Relaxed structures: amorphous Si70Al30 oxynitride with 47% N

A learned potential made each cell by melting and quenching, and DFT then relaxed it at 0 K.

A cell of the glass, with its volume free (Al12N28O32Si28), relaxed in r2SCAN+rVV10:
100
Lattice="10.7909 0 0 0 10.7909 0 0 0 10.7909" pbc="T T T"
Si 9.93 3.541 0.149
N 1.385 6.795 0.148
Si 10.458 6.371 0.234
O 7.724 8.019 0.25
N 9.287 10.173 0.192
Si 1.177 2.206 0.313
N 5.414 9.405 0.286
N 2.826 2.42 0.478
Si 6.181 7.885 0.543
Si 3.761 9.296 0.633
Si 8.545 0.866 0.737
O 6.96 0.674 0.804
O 6.041 4.528 0.835
N 0.686 0.759 1.048
O 3.624 5.518 1.072
O 8.704 4.168 1.399
Si 10.445 10.294 1.44
N 0.379 3.343 1.482
Si 2.526 6.645 1.466
N 3.095 10.54 1.483
Si 3.182 1.392 1.752
N 9.922 6.364 1.829
Si 7.121 4.159 1.958
O 5.946 7.282 2.042
N 3.396 8.127 1.974
N 9.311 0.775 2.347
N 0.413 8.973 2.251
O 6.875 2.648 2.485
O 4.527 1.665 2.566
Al 0.107 1.81 2.568
Al 2.128 9.574 2.694
Si 9.22 5.107 2.795
N 1.588 6.357 2.892
Si 0.059 7.371 2.864
O 2.072 1.791 2.975
Al 1.221 4.389 3.068
Si 4.808 7.812 3.075
N 7.576 5.034 3.353
Si 5.733 2.058 3.485
O 5.467 9.154 3.71
Al 8.409 0.809 3.947
N 10.335 4.441 3.902
O 6.532 0.682 3.972
N 2.784 4.231 4.092
O 4.238 6.857 4.204
N 9.931 7.327 4.259
O 1.98 10.376 4.258
Si 1.84 1.191 4.526
O 0.24 1.725 4.466
Al 2.738 6.014 4.457
N 8.266 9.857 4.555
N 5.493 3.169 4.733
Si 6.544 9.917 4.672
O 8.461 2.349 4.825
Al 7.285 3.858 4.822
Si 9.279 8.635 5.12
Si 3.809 3.455 5.202
Al 9.961 3.28 5.341
N 2.99 1.911 5.575
Al 9.215 6.135 5.586
O 8.466 4.587 5.9
O 1.751 6.204 5.865
O 10.529 9.097 6.137
O 8.419 7.651 6.151
N 6.052 9.838 6.256
O 3.173 8.975 6.435
O 3.957 4.285 6.652
N 0.324 3.645 6.789
Al 1.446 9.331 6.8
Si 0.896 5.331 6.914
O 1.463 0.297 6.954
Si 4.518 9.661 6.961
Si 2.789 1.182 7.106
O 10.304 6.247 7.061
O 4.073 0.323 7.591
Al 9.948 7.985 7.595
Al 7.023 9.491 7.85
Si 3.539 4.968 8.091
O 3.849 6.577 8.082
O 5.246 8.738 8.22
O 2.566 2.304 8.334
Si 1.083 3.341 8.318
N 1.834 4.917 8.31
N 0.902 8.327 8.267
N 8.552 8.771 8.46
Si 4.432 7.647 9.132
O 6.858 10.705 9.079
N 4.353 4.265 9.442
Si 1.631 7.891 9.644
N 0.367 2.811 9.744
Al 3.844 2.522 9.789
N 3.169 8.545 9.951
O 4.839 1.176 10.131
Si 8.818 8.79 10.102
O 9.957 5.047 10.24
O 10.035 7.701 10.232
N 5.383 6.798 10.257
Si 6.001 0.126 10.402
O 8.884 2.255 10.766
Si 4.842 5.23 10.765

A cell of the glass, with its volume free (Al12N28O32Si28), relaxed in r2SCAN+rVV10:
100
Lattice="10.4585 0 0 0 10.4585 0 0 0 10.4585" pbc="T T T"
N 5.536 0.969 0.134
O 0.328 1.389 0.121
Si 7.16 1.395 0.233
N 7.224 7.725 0.29
O 7.629 2.933 0.379
N 5.714 4.573 0.425
O 3.64 3.065 0.807
N 9.607 7.69 1.136
Si 4.274 1.463 1.169
Si 7.13 4.229 1.196
N 2.723 0.723 1.312
O 4.911 7.02 1.34
O 8.125 0.696 1.42
Al 0.938 7.132 1.415
N 9.843 3.208 1.577
O 8.317 5.421 1.579
Al 9.828 1.429 1.746
Si 8.059 7.197 1.713
Al 4.735 3.892 2.088
N 0.686 5.542 2.319
Si 9.766 4.603 2.409
N 0.384 0.278 2.706
N 4.803 2.04 2.666
O 6.559 3.948 2.707
Si 4.076 6.809 2.668
Si 2.013 0.703 2.914
N 3.701 5.157 2.892
N 2.401 7.305 2.861
O 7.218 7.535 3.027
Al 7.702 0.383 3.155
Si 2.058 5.474 3.318
N 6.016 10.199 3.543
O 8.654 9.508 3.652
O 4.799 7.728 3.788
O 2.752 9.937 3.768
O 2.144 2.015 3.874
O 9.198 4.625 3.93
Si 6.208 8.518 3.915
Si 5.332 1.223 4.005
N 8.342 1.895 3.957
Si 10.16 9.863 4.01
Si 2.174 8.454 4.104
O 0.551 8.496 4.235
Al 7.186 3.381 4.324
N 1.686 4.823 4.885
N 5.741 2.247 5.238
O 6.742 4.784 5.234
Al 1.703 2.881 5.302
Al 10.273 4.777 5.321
N 10.225 0.346 5.443
Si 9.16 1.751 5.445
O 2.695 7.899 5.524
O 6.605 8.43 5.451
N 10.374 2.951 5.963
Al 2.9 5.123 6.449
Si 6.017 5.186 6.58
N 4.524 5.965 6.562
N 7.992 2.421 6.662
O 2.915 3.188 6.667
Si 0.718 0.052 6.822
O 2.195 0.792 6.756
N 9.304 5.141 6.804
O 8.692 7.911 6.827
Si 7.31 8.832 6.833
Si 6.167 2.346 6.934
Si 2.003 7.739 6.986
O 8.036 10.282 7.002
O 0.91 8.924 7.105
Si 9.225 3.501 7.287
N 1.686 6.154 7.426
O 6.944 6.295 7.409
Si 8.581 6.451 7.502
Si 3.283 1.765 7.582
N 4.932 1.277 7.693
Al 4.961 7.412 7.656
N 5.991 3.92 7.81
O 10.28 0.708 8.026
O 3.249 8.194 8.02
N 6.088 8.85 7.996
Si 8.825 0.097 8.398
O 9.434 3.313 8.845
Al 5.335 10.288 8.968
O 3.699 4.463 9.056
O 9.122 6.634 9.053
N 2.626 1.895 9.193
Si 5.312 4.732 9.249
Al 1.597 5.851 9.206
O 5.219 6.467 9.233
O 7.755 0.946 9.253
O 9.145 9.266 9.304
O 1.887 9.809 9.577
Si 2.879 8.509 9.69
Si 2.759 3.453 9.916
N 1.334 4.271 10.014
Si 8.829 7.899 10.06
N 4.463 8.941 10.105
Si 1.835 0.79 10.275
Al 10.372 3.206 10.274
N 1.95 7.243 10.318
Si 5.527 7.646 10.447
